Relaxed point defects in Tb5Ni2Bi (I4/mcm)

Each is one defect in a periodic cell, named by the atoms that it adds and removes. Nearby atoms may have rearranged, and its site needn't be the most stable one. Unless it was free, the lattice is the bulk crystal's, which may come from another functional.

One interstitial H atom (Bi2HNi4Tb10), relaxed in r2SCAN with the lattice free:
17
Lattice="-7.6267 0 0 -7.6267 -7.6267 -0.0001 19.0667 19.0666 6.8827" pbc="T T T"
Ni -10.419 -6.615 0.017
Ni -4.822 -1.019 0.017
Tb -2.624 -1.187 1.848
Tb -4.99 1.179 1.848
Tb -1.172 2.632 1.801
Tb 1.184 4.988 1.801
Bi -3.807 3.81 3.441
Bi 0.006 7.623 3.441
H 3.819 7.623 3.441
Tb 2.637 6.44 5.033
Tb 5.002 8.806 5.033
Tb 8.811 10.258 5.081
Tb 6.455 12.614 5.081
Ni 12.461 14.234 6.864
Tb 7.633 15.25 6.882
Ni 10.431 16.265 6.864
Tb 11.446 19.063 6.882
